Relaxed structures: amorphous SiO2/HfO2 with an oxide layer of 75% Tc and 25% In

Each slab has the added oxide between SiO2 below and HfO2 above. Learned potentials melted, quenched and relaxed it. DFT then relaxed only its middle, for up to 12 steps.

A slab (Hf24In2O120Si24Tc6), relaxed in r2SCAN:
176
Lattice="10.5 0 0 0 10.5 0 0 0 31" pbc="T T F"
O 1.223 1.496 5.096
O 0.797 4.043 5.089
O 8.543 4.627 5.065
O 10.306 6.548 5.087
O 5.775 4.204 5.326
O 3.434 2.932 5.381
O 0.224 9.252 5.425
Si 10.056 5 5.57
Si 1.808 2.898 5.705
Si 1.114 0.074 5.878
Si 7.151 4.893 5.889
O 6.842 6.506 5.921
O 2.092 7.518 5.917
O 2.669 10.062 5.931
Si 0.482 7.724 5.969
O 4.549 8.046 6.227
Si 4.738 3.371 6.283
Si 3.081 8.616 6.565
Si 5.918 7.465 6.858
O 5.706 2.26 7.054
O 0.391 0.531 7.246
O 10.038 4.964 7.201
O 1.788 3.089 7.343
O 7.397 4.171 7.336
O 6.677 8.809 7.34
O 8.363 1.619 7.431
O 4.088 4.281 7.48
O 0.072 7.45 7.545
Si 7.131 2.637 7.82
Si 9.507 0.617 8.053
O 2.691 8.867 8.13
Si 2.647 4.184 8.215
O 1.87 5.605 8.205
Si 0.286 5.98 8.225
O 5.611 6.534 8.15
O 8.942 9.605 8.158
Si 7.537 9.067 8.686
O 4.644 10.22 9.274
O 7.037 2.664 9.427
Si 3.084 9.795 9.436
O 9.958 1.114 9.474
Si 6.223 6.614 9.628
O 7.388 7.752 9.602
O 2.433 0.791 9.714
O 2.525 3.46 9.676
O 7.096 10.257 9.698
O 10.349 6.003 9.792
O 7.039 5.355 10.183
O 9.768 3.61 10.319
Si 5.708 10.431 10.483
Si 2.213 2.127 10.591
O 4.921 6.792 10.577
Si 9.84 2.051 10.734
O 2.887 8.957 10.805
Si 7.053 2.34 11.015
Si 10.2 4.985 11.057
O 5.787 1.365 11.235
O 0.797 1.901 11.411
O 8.473 1.672 11.492
O 5.342 9.397 11.649
Si 7.317 5.138 11.771
O 3.039 2.657 11.931
O 1.091 4.746 11.92
O 6.867 3.608 11.982
O 8.923 5.388 12.01
Si 4.719 6.417 12.153
Si 3.809 9.133 12.171
O 3.712 5.164 12.329
Si 2.496 4.141 12.559
O 6.254 6.039 12.637
O 3.97 7.662 12.869
O 3.221 10.341 13.023
O 6.892 10.171 14.011
In 3.053 1.499 14.14
O 2.372 3.627 14.094
O 9.187 7.225 14.123
O 7.801 2.262 14.194
O 5.065 1.734 14.735
O 1.2 9.174 14.821
Tc 6.736 1.129 14.852
O 0.235 5.242 15.198
O 3.867 8.865 15.28
Tc 9.404 6.352 15.523
O 1.851 1.595 15.821
O 7.973 5.526 15.782
In 1.403 3.641 16.014
Tc 2.341 8.709 15.952
O 7.223 0.912 16.482
O 2.025 7.056 16.485
O 9.761 7.617 16.736
O 4.754 6.868 17.012
O 5.09 10.176 17.242
O 0.003 2.736 17.348
O 2.286 9.761 17.329
O 7.287 7.82 17.514
O 2.484 4.569 17.596
Hf 1.142 1.068 17.819
O 10.031 5.271 17.927
O 10.118 10.234 18.03
Tc 6.016 6.797 18.106
O 6.598 5.175 18.176
Hf 1.276 6.119 18.209
Tc 5.982 0.436 18.417
O 6.021 2.186 18.363
O 2.849 1.913 18.486
Hf 9.127 8.662 18.463
O 7.507 10.168 18.802
Hf 9.832 3.578 19.13
O 0.557 7.902 19.055
Hf 3.071 3.562 19.414
O 0.472 1.874 19.634
O 2.687 6.91 19.645
O 5.545 7.547 19.628
O 8.183 2.485 19.726
O 1.117 4.679 19.803
O 5.079 0.177 19.891
O 4.619 5.042 19.865
Hf 6.495 3.795 19.982
O 8.235 5.006 20.149
O 1.679 10.113 20.085
O 8.572 7.949 20.242
O 4.72 2.704 20.343
Tc 1.807 8.409 20.484
Hf 4.411 6.513 21.242
O 2.33 2.992 21.304
O 3.332 8.369 21.423
Hf 1.137 1.31 21.465
Hf 8.272 6.492 21.467
O 0.664 8.121 21.646
Hf 4.839 1.335 21.699
Hf 8.325 1.826 21.694
O 10.141 3.057 21.684
O 6.737 3.11 21.805
Hf 1.09 4.519 21.813
O 6.323 6.037 21.927
O 6.641 0.523 22.099
O 9.893 0.481 22.095
O 3.017 0.575 22.125
O 2.892 5.544 22.12
O 9.999 5.732 22.152
O 4.724 1.749 23.773
O 8.229 1.75 23.773
O 1.218 1.753 23.778
O 1.227 7.005 23.787
O 4.733 7.004 23.778
O 8.228 7.003 23.782
O 1.225 4.479 23.976
O 4.728 4.476 23.964
O 8.227 4.475 23.973
O 1.223 9.725 23.979
O 4.724 9.724 23.972
O 8.227 9.722 23.974
Hf 2.974 0.342 24.261
Hf 6.476 0.338 24.255
Hf 9.973 0.342 24.262
Hf 2.978 5.595 24.262
Hf 6.478 5.593 24.261
Hf 9.975 5.594 24.268
Hf 1.224 3.006 25.363
Hf 4.726 3.007 25.355
Hf 8.225 3.002 25.359
Hf 1.225 8.258 25.372
Hf 4.726 8.255 25.365
Hf 8.225 8.255 25.369
O 2.973 1.714 25.729
O 6.476 1.71 25.725
O 9.971 1.711 25.736
O 2.984 6.963 25.737
O 6.477 6.96 25.738
O 9.975 6.962 25.744
O 2.979 4.155 25.785
O 6.473 4.152 25.785
O 9.973 4.154 25.793
O 2.975 9.406 25.793
O 6.475 9.404 25.788
O 9.973 9.406 25.797

A slab (Hf24In2O120Si24Tc6), relaxed in r2SCAN:
176
Lattice="10.5 0 0 0 10.5 0 0 0 32" pbc="T T F"
O 4.267 8.167 5.433
O 5.078 5.465 5.486
O 4.216 2.88 5.561
O 3.462 0.288 5.676
O 9.48 2.924 5.873
O 6.843 3.628 5.925
O 1.594 2.156 5.955
Si 5.203 6.975 6.112
O 1.657 8.867 6.072
Si 3.172 1.799 6.232
Si 5.261 3.991 6.186
O 6.788 7.422 6.214
Si 3.259 9.254 6.183
O 10.28 0.239 6.308
O 8.656 5.58 6.396
O 9.494 8.159 6.444
Si 0.085 1.847 6.504
Si 8.335 3.964 6.5
Si 0.212 9.227 6.795
Si 8.275 7.118 6.876
O 4.516 6.729 7.552
O 3.427 1.845 7.843
O 4.916 3.97 7.798
O 3.715 9.208 7.753
O 0.013 2.103 8.106
O 8.313 3.641 8.08
O 0.502 9.185 8.414
O 8.092 7.309 8.496
Si 3.869 7.798 8.551
Si 4.4 2.756 8.772
Si 9.313 2.744 8.974
O 2.362 7.375 8.979
O 5.733 1.923 9.167
Si 1.041 8.138 9.533
O 8.35 1.596 9.658
O 10.321 7.126 9.869
O 4.798 8.008 9.873
Si 8.702 7.272 9.999
O 3.606 3.144 10.085
O 9.986 3.634 10.168
Si 6.854 1.813 10.28
O 4.107 5.658 10.537
O 8.129 6.002 10.844
O 8.275 8.599 10.867
O 1.479 8.875 10.919
Si 3.309 4.37 11.046
O 6.836 3.187 11.141
O 1.743 4.645 11.095
Si 4.627 7.053 11.172
O 6.372 0.615 11.256
Si 0.395 3.766 11.514
O 0.994 2.359 12.046
O 5.941 6.793 12.038
O 3.512 7.654 12.171
Si 7.416 6.161 12.305
Si 2.065 8.358 12.341
O 3.972 4 12.516
Si 8.354 8.856 12.506
O 8.94 2.63 12.626
Si 7.442 3.162 12.658
O 10.365 4.857 12.672
In 10.185 1.033 12.812
O 9.753 9.585 12.815
Si 6.186 0.527 12.866
O 1.102 7.234 13.002
O 7.313 4.741 13.098
O 8.23 7.327 13.126
O 7.164 9.761 13.193
O 2.265 9.627 13.324
O 4.689 0.213 13.386
O 6.582 2.006 13.473
Si 0.714 5.816 13.642
Tc 3.851 4.595 14.243
O 2.059 5.037 14.187
Si 3.399 10.333 14.266
O 4.835 5.912 14.506
O 2.576 1.237 14.699
O 10.344 1.21 14.949
O 10.376 6.122 15.045
O 4.292 3.244 15.136
O 3.695 9.533 15.598
Tc 1.244 1.633 15.907
O 8.068 2.877 16.126
O 1.461 3.254 16.249
O 2.138 6.965 16.154
O 9.957 8.571 16.314
Tc 0.281 7.133 16.532
O 1.698 0.427 17.166
O 4.698 4.911 17.186
O 1.908 7.878 17.266
O 10.143 1.665 17.633
Tc 8.465 2.237 17.612
Hf 3.492 9.653 17.632
O 10.15 6.247 17.794
O 4.515 0.755 17.984
O 7.351 0.96 18.002
O 4.994 8.84 18.583
O 8.367 3.424 18.808
Tc 4.6 5.159 18.842
O 2.176 2.488 19.233
O 3.17 6.125 19.19
Hf 5.785 0.002 19.277
Hf 1.081 0.98 19.263
O 5.975 5.978 19.313
O 2.312 9.825 19.37
O 8.851 9.846 19.64
O 4.47 3.619 19.678
O 10.099 1.486 20.586
O 4.524 0.446 20.749
O 6.554 8.791 20.775
O 7.107 0.833 20.967
Hf 2.938 2.875 21.093
O 7.178 4.219 21.064
O 1.675 4.503 21.085
In 8.309 2.573 21.195
O 1.446 7.99 21.157
Tc 8.26 9.433 21.161
O 1.975 1.001 21.267
Hf 2.739 6.314 21.279
O 8.939 7.833 21.358
O 4.069 7.87 21.417
Hf 2.963 9.606 21.461
O 4.284 5.244 21.845
O 4.578 2.643 22.286
O 9.626 9.936 22.424
Hf 5.957 4.408 22.544
Hf 5.665 0.955 22.554
Hf 0.426 1.127 22.591
Hf 5.71 8.097 22.603
O 9.742 2.851 22.715
Hf 0.385 4.51 22.719
Hf 0.152 7.882 22.661
O 9.779 6.086 22.783
O 1.794 2.761 23.043
O 7.069 9.643 23.014
O 4.451 9.807 22.965
O 6.98 2.559 23.132
O 1.78 6.283 23.106
O 6.646 6.329 23.069
O 1.629 9.751 23.071
O 0.562 0.984 24.731
O 5.812 0.982 24.732
O 0.562 4.482 24.733
O 5.809 4.484 24.733
O 0.562 7.984 24.731
O 5.812 7.979 24.731
O 3.089 0.984 24.932
O 8.342 0.98 24.931
O 3.09 4.486 24.931
O 8.339 4.478 24.932
O 3.091 7.984 24.93
O 8.34 7.981 24.929
Hf 1.979 2.735 25.216
Hf 7.229 2.729 25.217
Hf 1.978 6.235 25.216
Hf 7.229 6.23 25.216
Hf 1.979 9.733 25.216
Hf 7.23 9.732 25.216
Hf 4.564 0.982 26.319
Hf 9.818 0.979 26.319
Hf 4.564 4.484 26.32
Hf 9.815 4.478 26.319
Hf 4.567 7.982 26.318
Hf 9.815 7.979 26.318
O 0.613 2.731 26.689
O 3.419 2.736 26.744
O 5.86 2.731 26.688
O 8.672 2.729 26.744
O 0.613 6.233 26.69
O 3.422 6.236 26.743
O 5.863 6.235 26.691
O 8.672 6.23 26.741
O 0.613 9.731 26.689
O 3.421 9.732 26.743
O 5.862 9.735 26.688
O 8.672 9.73 26.743

A slab (Hf24In2O120Si24Tc6), relaxed in r2SCAN:
176
Lattice="10.5 0 0 0 10.5 0 0 0 32" pbc="T T F"
O 6.141 0.869 5.448
O 5.346 5.989 5.626
O 4.824 8.987 5.569
O 8.602 1.873 5.735
O 6.362 3.542 5.675
O 3.577 0.885 6.069
Si 7.016 2.098 6.075
Si 4.957 0.007 6.176
O 0.947 1.643 6.209
O 10.083 3.88 6.198
Si 5.143 7.518 6.236
O 1.465 5.712 6.303
O 9.335 6.486 6.259
Si 9.977 2.309 6.544
Si 5.979 4.816 6.605
O 6.708 7.78 6.716
Si 10.425 5.354 6.755
Si 2.174 0.802 6.889
O 1.809 9.721 6.861
Si 7.979 6.825 7.135
O 3.753 7.246 7.099
O 7.331 5.355 7.324
Si 2.366 6.455 7.453
O 6.782 2.084 7.688
O 5.356 10.391 7.774
O 5.014 4.557 7.885
O 1.222 7.476 7.999
O 9.706 1.882 8.09
Si 1.21 9.049 8.208
O 10.347 5.186 8.37
Si 6.513 0.741 8.545
O 2.41 1.189 8.485
O 8.545 7.534 8.454
O 10.334 9.829 8.484
O 2.702 5.34 8.58
O 7.905 10.429 8.563
Si 9.359 0.531 8.925
Si 4.13 4.897 9.201
O 1.922 9.281 9.739
Si 2.838 2.106 9.781
O 3.796 3.414 9.755
Si 8.435 6.749 9.931
O 6.163 1.089 10.053
O 4.503 6.046 10.226
O 6.871 6.902 10.291
O 9.475 1.007 10.444
O 1.393 2.486 10.367
O 8.744 5.162 10.361
O 3.703 1.231 10.839
O 9.239 7.64 11.022
Si 0.236 1.717 11.178
Si 5.611 6.646 11.23
Si 5.243 1.332 11.338
Si 1.738 9.469 11.359
Si 9.309 4.475 11.741
O 0.957 0.37 11.812
O 5.795 2.755 11.941
O 10.025 3.014 11.892
O 5.228 8.013 11.95
O 1.028 8.129 11.98
Si 10.226 7.244 12.241
O 3.11 9.463 12.194
O 5.743 5.464 12.329
O 10.331 5.614 12.335
O 5.422 0.148 12.426
Si 6.38 4.047 12.719
O 7.967 4.256 12.667
Si 4.59 9.269 12.762
O 3.22 2.86 13.331
O 9.672 7.654 13.721
O 5.813 3.807 14.277
O 4.622 8.977 14.345
O 8.33 2.49 14.483
O 7.037 0.095 14.743
Tc 4.116 3.204 14.706
O 7.402 7.452 15.084
Si 8.977 7.483 15.135
Tc 7.886 1.323 15.574
O 4.316 1.795 15.616
O 3.278 4.348 15.609
In 6.034 8.792 15.729
O 9.401 6.034 15.928
O 9.635 8.579 16.158
O 9.362 0.712 16.276
O 6.91 1.965 16.876
O 3.54 9.78 16.938
O 8.903 3.639 17.13
O 7.349 9.467 17.349
Tc 8.909 5.324 17.519
O 5.279 7.833 17.611
Tc 9.537 9.698 17.663
O 7.483 6.274 17.801
O 0.654 10.02 17.838
O 4.727 4.254 17.88
O 2.668 7.428 17.971
O 2.954 2.209 18.089
Tc 3.684 8.735 18.232
O 10.158 5.767 18.573
In 7.846 2.384 18.803
O 9.119 8.412 18.806
O 8.937 0.563 18.933
Tc 4.174 3.039 18.873
Hf 6.943 8.228 18.898
O 5.585 2.008 19.183
O 8.2 4.302 19.45
O 5.225 9.341 19.447
O 2.775 9.593 19.52
O 3.457 3.833 20.306
O 7.589 6.895 20.533
O 7.408 9.486 20.621
O 3.537 6.722 20.709
O 0.351 1.468 20.831
O 7.405 1.571 20.823
O 0.402 4.225 20.794
Hf 5.681 0.234 20.923
O 3.805 1.19 20.909
Hf 9.192 5.452 20.878
O 0.401 6.711 20.877
O 0.269 9.479 20.857
Hf 1.956 0.138 21.101
Hf 9.132 0.141 21.133
Hf 2.046 5.456 21.161
O 5.412 9.152 22.144
O 5.54 3.77 22.168
O 8.875 3.939 22.227
Hf 0.329 2.823 22.294
Hf 3.931 7.753 22.34
Hf 7.3 7.923 22.266
Hf 0.315 8.061 22.337
O 2.268 9.099 22.344
Hf 3.861 2.702 22.357
Hf 7.221 2.816 22.443
O 2.213 3.908 22.526
O 9.002 9.144 22.564
O 9.05 6.601 22.722
O 5.638 1.29 22.79
O 2.03 1.378 22.799
O 9.121 1.401 22.793
O 2.068 6.583 22.849
O 5.647 6.715 22.846
O 0.337 2.512 24.46
O 3.831 2.514 24.458
O 7.339 2.511 24.457
O 0.336 7.761 24.455
O 3.831 7.763 24.455
O 7.339 7.761 24.452
O 3.839 5.237 24.649
O 7.341 5.235 24.644
O 0.34 10.485 24.649
O 3.839 10.489 24.649
O 0.342 5.233 24.651
O 7.34 10.486 24.65
Hf 2.089 1.106 24.942
Hf 5.59 1.103 24.941
Hf 9.091 1.103 24.942
Hf 2.089 6.354 24.941
Hf 5.591 6.353 24.936
Hf 9.092 6.352 24.937
Hf 0.34 3.768 26.044
Hf 3.839 3.771 26.041
Hf 7.341 3.769 26.037
Hf 0.339 9.016 26.039
Hf 3.838 9.02 26.039
Hf 7.34 9.016 26.038
O 2.088 2.478 26.414
O 5.589 2.479 26.409
O 9.09 2.476 26.412
O 2.087 7.728 26.41
O 5.59 7.727 26.404
O 9.089 7.724 26.407
O 2.092 4.92 26.471
O 5.593 4.919 26.464
O 9.089 4.918 26.466
O 2.09 10.169 26.468
O 5.589 10.167 26.467
O 9.09 10.166 26.469

A slab (Hf24In2O120Si24Tc6), relaxed in r2SCAN:
176
Lattice="10.5 0 0 0 10.5 0 0 0 32" pbc="T T F"
O 1.266 4.502 5.455
O 9.204 5.132 5.632
O 0.423 7.21 5.564
O 2.024 1.841 5.781
O 6.231 4.824 5.82
O 1.295 9.807 5.848
O 7.524 7.031 5.889
Si 0.225 5.643 6.02
O 9.134 9.117 6.003
O 6.347 9.361 5.97
O 3.734 3.728 6.164
Si 7.704 5.474 6.226
Si 2.143 3.384 6.284
Si 0.193 8.676 6.288
O 3.873 10.435 6.372
Si 2.305 0.413 6.514
Si 7.675 8.526 6.45
Si 4.957 4.532 6.848
Si 5.14 9.681 7.045
O 4.251 5.845 7.487
O 0.579 5.734 7.613
O 1.551 3.405 7.826
O 7.866 5.01 7.775
O 4.654 8.32 7.784
O 0.396 8.59 7.88
O 2.048 0.667 8.098
O 5.615 3.677 8.065
O 7.579 8.41 8.076
O 5.914 10.472 8.247
O 7.849 2.363 8.514
Si 7.139 3.821 8.594
Si 4.088 7.032 8.574
Si 1.022 4.642 8.738
O 2.556 7.418 8.925
Si 7.001 9.549 9.07
Si 1.189 8.236 9.228
O 8.288 10.458 9.454
Si 2.024 0.597 9.699
O 10.217 4.702 9.732
O 2.228 4.897 9.814
Si 7.967 1.481 9.87
O 4.854 6.569 9.942
O 1.577 9.575 10.048
O 7.26 4.197 10.132
O 0.148 7.373 10.095
O 3.481 1 10.326
O 6.275 8.896 10.344
O 1.032 1.615 10.499
O 6.608 1.377 10.778
Si 10.146 6.004 10.76
O 9.036 2.085 10.886
O 8.608 6.204 11.229
Si 2.155 4.938 11.457
Si 7.596 4.953 11.5
Si 4.92 6.232 11.548
Si 5.614 8.988 11.818
Si 3.729 0.691 11.914
O 0.764 5.665 11.904
O 4.136 9.635 11.895
O 6.103 5.234 12.018
O 3.47 5.691 11.998
Si 1.303 2.066 12.058
O 2.134 3.45 12.059
Si 6.485 1.049 12.373
Si 8.942 2.513 12.442
O 5.369 7.529 12.393
O 8.459 4.049 12.523
O 2.329 0.965 12.685
O 4.942 1.502 12.659
O 6.593 9.951 12.682
O 10.45 2.23 12.945
O 7.732 1.695 13.174
O 9.796 9.802 14.457
O 4.693 3.703 14.707
O 7.9 7.919 14.68
O 2.298 2.528 15.196
O 8.708 3.734 15.39
Tc 8.596 9.219 15.459
O 6.725 5.59 15.643
Tc 3.848 2.747 15.789
O 7.364 10.417 15.786
O 4.66 1.202 15.992
Tc 7.648 4.46 16.459
O 10.147 0.878 16.745
O 9.219 8.611 17.028
O 6.593 3.25 17.209
O 0.478 3.47 17.299
In 5.931 0.212 17.381
O 3.786 3.566 17.354
O 1.85 8.801 17.555
O 5.147 8.881 17.703
Tc 0.483 1.877 17.831
O 8.503 5.227 17.786
O 2.085 1.343 18.033
O 7.627 10.372 18.702
O 5.513 5.635 18.814
Hf 5.207 3.542 18.936
O 5.494 1.466 19.046
Hf 8.845 8.81 19.048
O 0.605 7.033 19.248
O 3.203 7.073 19.241
Hf 5.216 7.712 19.186
Tc 1.746 8.406 19.157
O 7.296 7.542 19.294
O 10.098 1.807 19.381
In 7.497 5.487 19.703
O 0.265 9.557 19.672
O 2.81 9.556 20.014
O 6.608 3.675 20.373
Hf 6.852 0.623 20.532
O 4.01 3.832 20.498
O 5.445 9.512 20.606
O 9.07 4.877 20.823
O 9.325 7.624 20.802
O 1.525 4.585 20.886
O 8.492 9.774 20.893
Hf 3.243 5.811 20.987
O 1.695 1.3 21.149
Hf 10.202 0.761 21.177
Hf 3.593 0.597 21.347
O 4.925 6.984 21.327
O 8.317 1.776 21.352
Hf 0.191 6.112 21.383
O 1.905 7.103 21.577
O 5.454 1.52 21.663
Hf 5.113 3.421 22.299
Hf 8.709 3.539 22.32
Hf 1.683 3.164 22.379
Tc 8.806 8.479 22.422
O 10.389 2.249 22.547
O 7.324 7.498 22.53
Hf 5.415 8.586 22.451
O 3.414 2.179 22.698
O 3.516 4.776 22.808
O 3.743 9.802 22.771
O 7.012 9.882 22.84
O 10.035 9.915 22.79
O 6.9 4.319 22.882
O 10.451 4.711 22.899
O 10.008 7.341 23.012
O 5.182 3.443 24.512
O 8.678 3.446 24.509
O 1.678 3.451 24.509
O 1.673 8.697 24.508
O 5.18 8.694 24.514
O 8.67 8.697 24.512
O 1.679 0.721 24.71
O 5.179 0.718 24.717
O 8.677 0.722 24.713
O 1.677 5.973 24.694
O 5.176 5.967 24.702
O 8.674 5.971 24.698
Hf 3.424 4.854 24.992
Hf 6.926 4.852 24.992
Hf 10.425 4.856 24.987
Hf 3.426 10.107 25.004
Hf 6.928 10.104 25.005
Hf 10.426 10.107 24.998
Hf 1.679 2.193 26.095
Hf 5.18 2.189 26.099
Hf 8.68 2.192 26.097
Hf 1.675 7.437 26.088
Hf 5.177 7.435 26.092
Hf 8.675 7.436 26.091
O 3.428 1.041 26.531
O 6.93 1.039 26.533
O 10.43 1.041 26.526
O 3.426 3.48 26.464
O 6.93 3.48 26.467
O 10.428 3.482 26.46
O 3.423 6.285 26.518
O 6.925 6.283 26.519
O 10.426 6.286 26.514
O 3.421 8.725 26.466
O 6.924 8.724 26.472
O 10.421 8.726 26.463

A slab (Hf24In2O120Si24Tc6), relaxed in r2SCAN:
176
Lattice="10.5 0 0 0 10.5 0 0 0 32" pbc="T T F"
O 4.432 2.27 5.409
O 1.666 3.479 5.525
O 6.175 0.134 5.694
O 7.003 2.709 5.826
O 9.395 3.806 5.753
Si 5.783 1.675 6.136
Si 3.135 2.977 6.141
O 8.606 9.774 6.077
O 7.207 5.324 6.369
O 6.801 7.912 6.35
O 0.163 8.031 6.4
Si 0.353 3.848 6.477
Si 7.929 3.869 6.479
Si 7.053 9.508 6.52
O 0.58 0.2 6.634
O 3.737 4.37 6.707
Si 10.016 9.482 6.817
O 2.503 6.864 6.853
O 2.725 1.775 7.147
O 0.433 5.36 7.093
Si 6.63 6.561 7.255
Si 0.928 6.899 7.306
Si 3.577 5.791 7.452
O 5.041 6.431 7.544
Si 1.262 1.297 7.637
O 0.365 2.667 7.623
O 5.627 1.62 7.77
O 8.175 3.65 8.066
O 6.676 9.743 8.093
O 9.646 9.429 8.385
O 7.392 6.573 8.7
Si 6.426 0.661 8.828
O 2.892 5.455 8.884
O 0.65 7.372 8.862
O 1.536 0.612 9.065
O 7.923 1.244 9.091
Si 8.194 2.794 9.444
Si 10.228 8.508 9.582
O 4.868 4.341 10.04
O 5.603 0.261 10.16
O 9.193 5.531 10.191
Si 8.043 6.665 10.174
Si 3.526 5.159 10.302
O 9.486 3.047 10.417
O 6.916 3.059 10.381
O 8.913 8.024 10.377
Si 1.575 0.131 10.591
O 0.683 9.292 10.652
O 3.118 10.475 11.003
O 2.546 4.186 11.137
Si 5.584 3.427 11.164
O 3.791 6.498 11.171
Si 9.438 4.426 11.332
Si 4.58 0.577 11.359
O 7.002 6.45 11.383
O 4.625 2.169 11.552
O 0.946 1.143 11.722
O 0.288 4.786 12.154
O 7.431 0.936 12.41
O 8.241 4.405 12.368
O 5.829 4.229 12.52
Si 1.816 4.499 12.532
Si 6.949 5.461 12.739
Si 3.856 6.62 12.789
O 4.901 10.392 12.811
Si 0.76 1.922 13.091
O 3.506 8.171 13.18
O 2.62 5.66 13.325
O 9.731 2.357 13.382
O 1.788 3.101 13.392
O 5.308 6.404 13.413
Tc 8.174 1.434 13.829
Si 4.502 9.247 13.858
O 7.652 6.016 14.09
O 1.002 8.62 14.092
O 0.987 0.875 14.393
O 8.695 0.075 14.69
O 7.114 2.337 14.76
O 5.609 8.849 14.885
O 3.256 9.9 14.971
Tc 1.511 9.839 15.077
In 6.4 6.986 15.301
O 5.322 5.169 16.087
O 2.684 1.881 16.546
O 0.894 9.534 16.651
O 7.065 7.201 17.201
O 0.274 2.538 17.571
Tc 1.927 2.804 17.747
O 2.13 4.543 17.65
Tc 5.362 4.76 17.773
O 9.849 5.686 17.922
O 4.627 3.25 17.989
O 5.173 9.929 17.954
O 7.276 1.382 18.168
O 7.006 4.658 18.409
Hf 8.22 6.442 18.542
O 4.493 5.924 18.618
O 2.468 10.197 18.706
Hf 0.553 9.111 18.84
O 9.757 0.494 18.909
O 1.733 7.568 19.035
O 9.296 8.221 19.134
In 0.935 5.614 19.155
Tc 4.113 9.935 19.241
O 2.372 2.333 19.368
Tc 8.275 1.181 19.482
O 4.156 8.431 20.052
O 4.565 0.653 20.391
O 8.306 2.679 20.377
O 7.526 0.092 20.609
O 8.123 6.286 20.58
O 0.706 4.266 20.715
O 0.6 9.219 20.796
O 0.452 6.725 21.064
O 0.484 1.429 21.237
O 3.433 6.008 21.172
Hf 2.36 7.705 21.325
Hf 9.3 8.015 21.283
Hf 1.917 2.833 21.44
O 3.903 2.905 21.772
O 7.393 8.217 21.973
O 2.641 9.652 22.131
O 6.187 4.384 22.15
Hf 7.633 2.953 22.413
Hf 0.712 0.031 22.507
Hf 4.136 0.665 22.548
Hf 7.309 6.119 22.483
Hf 4.133 4.908 22.604
Hf 0.332 5.358 22.59
O 9.402 9.55 22.627
O 8.929 4.39 22.668
O 5.409 9.699 22.706
Hf 7.332 10.102 22.77
O 2.034 4.27 22.923
O 5.997 1.649 23.012
O 2.191 1.468 23.107
O 8.801 1.501 23.068
O 5.48 6.587 23.124
O 9.269 6.837 23.058
O 1.879 6.983 23.093
O 0.393 0.332 24.705
O 3.894 0.336 24.705
O 7.401 0.332 24.705
O 0.392 5.582 24.706
O 3.891 5.585 24.704
O 7.401 5.583 24.705
O 0.393 2.86 24.901
O 3.889 2.863 24.898
O 7.39 2.86 24.903
O 0.389 8.11 24.904
O 3.889 8.112 24.901
O 7.386 8.109 24.903
Hf 2.14 1.749 25.188
Hf 9.141 1.747 25.188
Hf 5.639 1.75 25.189
Hf 2.138 6.999 25.19
Hf 5.637 6.999 25.191
Hf 9.138 6.997 25.191
Hf 0.392 4.334 26.29
Hf 3.89 4.335 26.288
Hf 7.393 4.334 26.29
Hf 0.39 9.584 26.29
Hf 3.89 9.585 26.29
Hf 7.39 9.583 26.29
O 2.139 0.379 26.661
O 5.642 0.379 26.66
O 9.142 0.377 26.663
O 2.142 3.188 26.715
O 5.638 3.189 26.714
O 9.142 3.188 26.712
O 2.14 5.63 26.663
O 5.641 5.628 26.66
O 9.142 5.628 26.665
O 2.14 8.439 26.715
O 5.636 8.438 26.718
O 9.137 8.437 26.715
